Relaxed structures from a DFT study of cyclo[CH2CH2CH2CH2CH2CH2CHCH] adsorbed on Al-terminated θ-CuAl2(001)

They can include metastable forms and reference structures, such as a clean host or a free molecule. Learned potentials proposed many of the starting structures, and made any amorphous part.

A slab (Al64C8Cu24H14), relaxed in rev-vdW-DF2 with the first 48 atoms held:
110
Lattice="12.0884 0 0 0 12.0884 0 0 0 27.5" pbc="T T F"
Al 3.979 0.957 6
Al 10.023 0.957 6
Al 0.957 2.065 6
Al 7.001 2.065 6
Al 5.088 3.979 6
Al 11.132 3.979 6
Al 2.065 5.088 6
Al 8.11 5.088 6
Al 3.979 7.001 6
Al 10.023 7.001 6
Al 0.957 8.11 6
Al 7.001 8.11 6
Al 5.088 10.023 6
Al 11.132 10.023 6
Al 2.065 11.132 6
Al 8.11 11.132 6
Cu 0 0 7.218
Cu 6.044 0 7.218
Cu 3.022 3.022 7.218
Cu 9.066 3.022 7.218
Cu 0 6.044 7.218
Cu 6.044 6.044 7.218
Cu 3.022 9.066 7.218
Cu 9.066 9.066 7.218
Al 2.065 0.957 8.435
Al 8.11 0.957 8.435
Al 5.088 2.065 8.435
Al 11.132 2.065 8.435
Al 0.957 3.979 8.435
Al 7.001 3.979 8.435
Al 3.979 5.088 8.435
Al 10.023 5.088 8.435
Al 2.065 7.001 8.435
Al 8.11 7.001 8.435
Al 5.088 8.11 8.435
Al 11.132 8.11 8.435
Al 0.957 10.023 8.435
Al 7.001 10.023 8.435
Al 3.979 11.132 8.435
Al 10.023 11.132 8.435
Cu 0 0 9.653
Cu 6.044 0 9.653
Cu 3.022 3.022 9.653
Cu 9.066 3.022 9.653
Cu 0 6.044 9.653
Cu 6.044 6.044 9.653
Cu 3.022 9.066 9.653
Cu 9.066 9.066 9.653
Al 3.944 0.92 10.814
Al 10.005 0.957 10.816
Al 0.939 2.076 10.805
Al 6.987 2.079 10.809
Al 5.102 3.966 10.81
Al 11.149 3.972 10.806
Al 2.084 5.089 10.816
Al 8.145 5.125 10.815
Al 3.979 6.985 10.817
Al 10.044 7.023 10.819
Al 6.995 8.127 10.809
Al 5.096 10.006 10.808
Al 2.043 11.109 10.818
Al 8.11 11.149 10.816
Al 0.933 8.136 10.893
Al 11.158 9.998 10.894
Cu 3.022 3.001 12.119
Cu 9.069 3.047 12.119
Cu 0.028 6.048 12.12
Cu 6.07 6.05 12.12
Cu 3.014 9.043 12.123
Cu 9.077 9.094 12.121
Cu 6.022 12.084 12.12
Cu 12.064 12.086 12.119
Al 2.077 0.935 13.09
Al 8.061 1.007 13.139
Al 5.118 2.094 13.092
Al 11.153 2.105 13.107
Al 0.937 3.942 13.109
Al 6.971 3.951 13.091
Al 4.028 5.043 13.138
Al 10.012 5.123 13.089
Al 2.188 6.88 13.064
Al 8.145 6.996 13.098
Al 5.125 8.132 13.11
Al 6.969 10.001 13.111
Al 3.953 11.143 13.096
Al 9.901 11.258 13.062
Al 10.982 7.948 13.264
Al 1.172 10.248 13.304
C 11.533 8.564 15.116
C 0.573 9.626 15.136
H 10.589 9.04 15.452
H 1.497 9.131 15.487
H 11.675 11.532 15.484
H 0.679 6.874 15.668
H 11.04 6.56 15.793
C 11.81 7.33 15.997
C 0.287 10.857 16.019
H 1.221 11.44 16.135
H 1.774 8.363 17.345
H 10.809 10.067 17.288
C 11.772 10.594 17.404
C 11.873 7.514 17.525
H 11.515 11.572 17.847
H 10.905 7.904 17.887
H 11.964 6.503 17.955
C 0.937 8.386 18.061
C 0.562 9.839 18.404
H 1.488 10.416 18.579
H 1.332 7.929 18.982
H 0.026 9.831 19.37

A slab (Al64C8Cu24H14), relaxed in rev-vdW-DF2 with the first 48 atoms held:
110
Lattice="12.0884 0 0 0 12.0884 0 0 0 27.5" pbc="T T F"
Al 3.979 0.957 6
Al 10.023 0.957 6
Al 0.957 2.065 6
Al 7.001 2.065 6
Al 5.088 3.979 6
Al 11.132 3.979 6
Al 2.065 5.088 6
Al 8.11 5.088 6
Al 3.979 7.001 6
Al 10.023 7.001 6
Al 0.957 8.11 6
Al 7.001 8.11 6
Al 5.088 10.023 6
Al 11.132 10.023 6
Al 2.065 11.132 6
Al 8.11 11.132 6
Cu 0 0 7.218
Cu 6.044 0 7.218
Cu 3.022 3.022 7.218
Cu 9.066 3.022 7.218
Cu 0 6.044 7.218
Cu 6.044 6.044 7.218
Cu 3.022 9.066 7.218
Cu 9.066 9.066 7.218
Al 2.065 0.957 8.435
Al 8.11 0.957 8.435
Al 5.088 2.065 8.435
Al 11.132 2.065 8.435
Al 0.957 3.979 8.435
Al 7.001 3.979 8.435
Al 3.979 5.088 8.435
Al 10.023 5.088 8.435
Al 2.065 7.001 8.435
Al 8.11 7.001 8.435
Al 5.088 8.11 8.435
Al 11.132 8.11 8.435
Al 0.957 10.023 8.435
Al 7.001 10.023 8.435
Al 3.979 11.132 8.435
Al 10.023 11.132 8.435
Cu 0 0 9.653
Cu 6.044 0 9.653
Cu 3.022 3.022 9.653
Cu 9.066 3.022 9.653
Cu 0 6.044 9.653
Cu 6.044 6.044 9.653
Cu 3.022 9.066 9.653
Cu 9.066 9.066 9.653
Al 3.941 0.918 10.814
Al 10.004 0.955 10.815
Al 0.939 2.074 10.804
Al 6.987 2.079 10.81
Al 5.102 3.966 10.81
Al 11.149 3.971 10.805
Al 2.085 5.09 10.815
Al 8.147 5.126 10.815
Al 3.98 6.986 10.816
Al 10.049 7.027 10.823
Al 6.995 8.127 10.81
Al 5.093 10.005 10.81
Al 2.039 11.105 10.823
Al 8.108 11.147 10.816
Al 0.931 8.136 10.891
Al 11.158 9.996 10.891
Cu 3.02 2.998 12.119
Cu 9.068 3.047 12.119
Cu 6.069 6.048 12.12
Cu 0.026 6.053 12.117
Cu 3.01 9.043 12.128
Cu 9.078 9.09 12.127
Cu 6.019 12.085 12.12
Cu 12.063 12.08 12.117
Al 2.072 0.931 13.092
Al 8.061 1.004 13.139
Al 5.118 2.095 13.091
Al 11.153 2.103 13.103
Al 0.935 3.942 13.103
Al 6.971 3.95 13.091
Al 4.027 5.041 13.139
Al 10.017 5.115 13.092
Al 2.19 6.879 13.057
Al 8.14 6.991 13.099
Al 5.124 8.13 13.111
Al 6.965 10.003 13.111
Al 3.95 11.143 13.098
Al 9.897 11.254 13.056
Al 10.935 7.911 13.306
Al 1.164 10.231 13.315
C 11.578 8.489 15.141
C 0.509 9.657 15.146
H 0.682 6.667 15.316
H 11.418 11.489 15.302
H 10.635 8.848 15.593
H 1.447 9.296 15.607
C 12.051 7.254 15.929
C 0.03 10.894 15.928
H 11.187 6.577 16.074
H 0.897 11.561 16.094
H 1.631 7.953 17.146
H 10.417 10.207 17.107
C 0.638 7.491 17.29
C 11.409 10.662 17.273
H 0.843 6.492 17.711
H 11.201 11.664 17.688
H 10.858 8.107 18.219
C 11.94 8.313 18.321
C 0.076 9.837 18.326
H 1.161 10.044 18.256
H 0.131 7.944 19.321
H 11.854 10.205 19.317

A slab (Al64C8Cu24H14), relaxed in rev-vdW-DF2 with the first 48 atoms held:
110
Lattice="12.0884 0 0 0 12.0884 0 0 0 27.5" pbc="T T F"
Al 3.979 0.957 6
Al 10.023 0.957 6
Al 0.957 2.065 6
Al 7.001 2.065 6
Al 5.088 3.979 6
Al 11.132 3.979 6
Al 2.065 5.088 6
Al 8.11 5.088 6
Al 3.979 7.001 6
Al 10.023 7.001 6
Al 0.957 8.11 6
Al 7.001 8.11 6
Al 5.088 10.023 6
Al 11.132 10.023 6
Al 2.065 11.132 6
Al 8.11 11.132 6
Cu 0 0 7.218
Cu 6.044 0 7.218
Cu 3.022 3.022 7.218
Cu 9.066 3.022 7.218
Cu 0 6.044 7.218
Cu 6.044 6.044 7.218
Cu 3.022 9.066 7.218
Cu 9.066 9.066 7.218
Al 2.065 0.957 8.435
Al 8.11 0.957 8.435
Al 5.088 2.065 8.435
Al 11.132 2.065 8.435
Al 0.957 3.979 8.435
Al 7.001 3.979 8.435
Al 3.979 5.088 8.435
Al 10.023 5.088 8.435
Al 2.065 7.001 8.435
Al 8.11 7.001 8.435
Al 5.088 8.11 8.435
Al 11.132 8.11 8.435
Al 0.957 10.023 8.435
Al 7.001 10.023 8.435
Al 3.979 11.132 8.435
Al 10.023 11.132 8.435
Cu 0 0 9.653
Cu 6.044 0 9.653
Cu 3.022 3.022 9.653
Cu 9.066 3.022 9.653
Cu 0 6.044 9.653
Cu 6.044 6.044 9.653
Cu 3.022 9.066 9.653
Cu 9.066 9.066 9.653
Al 3.966 0.943 10.809
Al 10.004 0.951 10.809
Al 0.917 2.105 10.815
Al 6.985 2.064 10.816
Al 5.087 3.958 10.81
Al 11.104 4.008 10.823
Al 2.077 5.105 10.802
Al 3.972 6.985 10.804
Al 0.959 8.127 10.815
Al 7.024 8.087 10.819
Al 5.125 9.985 10.814
Al 11.15 10.022 10.819
Al 2.081 11.146 10.809
Al 8.128 11.137 10.813
Al 8.136 5.114 10.895
Al 10.005 6.974 10.895
Cu 0.001 0.024 12.12
Cu 3.003 3.024 12.119
Cu 9.042 3.04 12.136
Cu 6.046 6.019 12.11
Cu 0.004 6.066 12.115
Cu 3.049 9.062 12.119
Cu 9.1 9.058 12.135
Cu 6.049 12.06 12.119
Al 6.864 3.845 13.049
Al 2.099 0.925 13.09
Al 8.126 0.922 13.11
Al 5.033 2.002 13.147
Al 11.144 2.084 13.096
Al 0.944 3.966 13.089
Al 3.951 5.106 13.112
Al 2.106 6.978 13.109
Al 5.126 8.114 13.091
Al 11.265 8.231 13.064
Al 6.992 9.983 13.097
Al 1.012 10.072 13.139
Al 3.953 11.158 13.091
Al 10.003 11.178 13.108
Al 7.983 7.143 13.24
Al 10.296 4.826 13.348
H 7.643 5.487 15.009
C 8.4 6.303 15.036
C 9.789 5.659 15.121
H 10.546 6.471 15.197
H 8.301 3.522 15.647
H 7.028 7.715 15.918
H 10.964 4.118 16.093
C 8.004 7.257 16.174
H 8.725 8.096 16.216
C 10.034 4.679 16.298
C 8.894 3.678 16.57
H 6.424 5.222 16.746
H 9.332 2.692 16.797
H 10.244 5.243 17.224
C 7.093 5.3 17.624
C 7.862 6.636 17.58
C 7.956 4.034 17.733
H 7.281 3.176 17.897
H 8.853 6.507 18.042
H 7.339 7.376 18.208
H 6.423 5.304 18.498
H 8.568 4.116 18.651

A slab (Al64C8Cu24H14), relaxed in rev-vdW-DF2 with the first 48 atoms held:
110
Lattice="12.0884 0 0 0 12.0884 0 0 0 27.5" pbc="T T F"
Al 3.979 0.957 6
Al 10.023 0.957 6
Al 0.957 2.065 6
Al 7.001 2.065 6
Al 5.088 3.979 6
Al 11.132 3.979 6
Al 2.065 5.088 6
Al 8.11 5.088 6
Al 3.979 7.001 6
Al 10.023 7.001 6
Al 0.957 8.11 6
Al 7.001 8.11 6
Al 5.088 10.023 6
Al 11.132 10.023 6
Al 2.065 11.132 6
Al 8.11 11.132 6
Cu 0 0 7.218
Cu 6.044 0 7.218
Cu 3.022 3.022 7.218
Cu 9.066 3.022 7.218
Cu 0 6.044 7.218
Cu 6.044 6.044 7.218
Cu 3.022 9.066 7.218
Cu 9.066 9.066 7.218
Al 2.065 0.957 8.435
Al 8.11 0.957 8.435
Al 5.088 2.065 8.435
Al 11.132 2.065 8.435
Al 0.957 3.979 8.435
Al 7.001 3.979 8.435
Al 3.979 5.088 8.435
Al 10.023 5.088 8.435
Al 2.065 7.001 8.435
Al 8.11 7.001 8.435
Al 5.088 8.11 8.435
Al 11.132 8.11 8.435
Al 0.957 10.023 8.435
Al 7.001 10.023 8.435
Al 3.979 11.132 8.435
Al 10.023 11.132 8.435
Cu 0 0 9.653
Cu 6.044 0 9.653
Cu 3.022 3.022 9.653
Cu 9.066 3.022 9.653
Cu 0 6.044 9.653
Cu 6.044 6.044 9.653
Cu 3.022 9.066 9.653
Cu 9.066 9.066 9.653
Al 3.97 0.94 10.806
Al 7.022 2.045 10.818
Al 0.957 2.084 10.814
Al 5.124 3.945 10.816
Al 11.149 3.979 10.815
Al 2.079 5.102 10.81
Al 8.128 5.094 10.81
Al 3.966 6.986 10.81
Al 10.005 6.995 10.81
Al 0.92 8.146 10.814
Al 6.987 8.109 10.818
Al 5.089 10.003 10.815
Al 11.107 10.048 10.822
Al 2.076 11.149 10.804
Al 9.998 0.929 10.894
Al 8.135 11.156 10.892
Cu -0.001 0.025 12.117
Cu 3.047 3.021 12.119
Cu 9.095 3.009 12.124
Cu 6.051 6.018 12.121
Cu 12.084 6.068 12.121
Cu 3.002 9.066 12.118
Cu 9.043 9.082 12.131
Cu 6.044 12.061 12.114
Al 2.103 0.937 13.107
Al 5.122 2.076 13.088
Al 11.261 2.187 13.057
Al 6.997 3.941 13.1
Al 1.006 4.028 13.14
Al 3.951 5.118 13.092
Al 10.001 5.12 13.111
Al 2.095 6.97 13.091
Al 8.133 6.965 13.111
Al 5.045 8.061 13.138
Al 11.143 8.138 13.098
Al 6.878 9.905 13.064
Al 0.937 10.012 13.087
Al 3.941 11.152 13.107
Al 7.953 1.096 13.256
Al 10.251 10.92 13.322
C 8.515 0.509 15.119
C 9.689 11.581 15.158
H 6.353 0.527 15.491
H 8.882 1.474 15.524
H 9.324 10.644 15.626
H 11.836 11.542 15.582
H 11.104 1.046 15.686
H 7.134 11.078 15.817
C 7.272 0.085 15.924
C 10.926 12.067 15.934
C 7.279 0.453 17.412
H 7.304 1.555 17.503
C 10.887 11.908 17.459
H 10.837 10.83 17.701
H 6.306 0.139 17.831
H 11.862 0.167 17.843
H 9.665 1.576 17.83
H 8.507 10.871 18.051
C 9.776 0.551 18.225
C 8.394 11.946 18.282
H 10.132 0.674 19.26
H 8.04 11.985 19.324

A slab (Al64C8Cu24H14), relaxed in rev-vdW-DF2 with the first 48 atoms held:
110
Lattice="12.0884 0 0 0 12.0884 0 0 0 27.5" pbc="T T F"
Al 3.979 0.957 6
Al 10.023 0.957 6
Al 0.957 2.065 6
Al 7.001 2.065 6
Al 5.088 3.979 6
Al 11.132 3.979 6
Al 2.065 5.088 6
Al 8.11 5.088 6
Al 3.979 7.001 6
Al 10.023 7.001 6
Al 0.957 8.11 6
Al 7.001 8.11 6
Al 5.088 10.023 6
Al 11.132 10.023 6
Al 2.065 11.132 6
Al 8.11 11.132 6
Cu 0 0 7.218
Cu 6.044 0 7.218
Cu 3.022 3.022 7.218
Cu 9.066 3.022 7.218
Cu 0 6.044 7.218
Cu 6.044 6.044 7.218
Cu 3.022 9.066 7.218
Cu 9.066 9.066 7.218
Al 2.065 0.957 8.435
Al 8.11 0.957 8.435
Al 5.088 2.065 8.435
Al 11.132 2.065 8.435
Al 0.957 3.979 8.435
Al 7.001 3.979 8.435
Al 3.979 5.088 8.435
Al 10.023 5.088 8.435
Al 2.065 7.001 8.435
Al 8.11 7.001 8.435
Al 5.088 8.11 8.435
Al 11.132 8.11 8.435
Al 0.957 10.023 8.435
Al 7.001 10.023 8.435
Al 3.979 11.132 8.435
Al 10.023 11.132 8.435
Cu 0 0 9.653
Cu 6.044 0 9.653
Cu 3.022 3.022 9.653
Cu 9.066 3.022 9.653
Cu 0 6.044 9.653
Cu 6.044 6.044 9.653
Cu 3.022 9.066 9.653
Cu 9.066 9.066 9.653
Al 10.019 0.937 10.808
Al 0.993 2.03 10.83
Al 7 2.084 10.821
Al 11.176 3.935 10.814
Al 5.104 3.982 10.816
Al 2.082 5.097 10.802
Al 8.124 5.103 10.809
Al 3.961 6.992 10.802
Al 10.008 6.987 10.81
Al 0.936 8.107 10.81
Al 6.961 8.149 10.816
Al 5.061 10.049 10.816
Al 11.13 10.007 10.815
Al 8.116 11.15 10.813
Al 3.953 0.937 10.894
Al 2.095 11.156 10.893
Cu 6.034 0.035 12.139
Cu 3.041 3.022 12.117
Cu 9.089 3.023 12.119
Cu 0.001 6.023 12.118
Cu 6.038 6.072 12.119
Cu 2.996 9.066 12.105
Cu 9.037 9.069 12.119
Cu 0.023 12.063 12.141
Al 0.823 9.886 13.045
Al 8.162 0.935 13.107
Al 11.145 2.079 13.097
Al 5.208 2.2 13.064
Al 0.944 3.968 13.093
Al 7.049 4.035 13.14
Al 3.956 5.128 13.11
Al 9.993 5.12 13.09
Al 2.081 6.974 13.113
Al 8.137 6.972 13.091
Al 5.086 8.14 13.094
Al 11.07 8.054 13.147
Al 6.964 10.011 13.096
Al 9.991 11.143 13.112
Al 4.171 10.954 13.276
Al 1.774 1.25 13.379
H 2.407 10.684 14.919
C 3.263 11.385 15.025
C 2.699 0.723 15.097
H 3.564 1.429 15.07
H 12.048 0.313 15.821
H 5.009 10.448 15.986
H 0.869 10.21 16.109
H 1.623 2.12 16.343
C 4.062 10.94 16.277
C 1.919 1.055 16.381
H 3.026 9.076 16.58
C 0.661 0.23 16.674
H 4.366 11.834 16.852
C 0.838 10.825 17.026
C 3.306 9.959 17.187
H 2.599 0.98 17.25
H 0.153 0.716 17.525
H 12.004 10.51 17.542
C 2.049 10.466 17.912
H 4.011 9.587 17.951
H 1.743 9.666 18.605
H 2.312 11.325 18.555
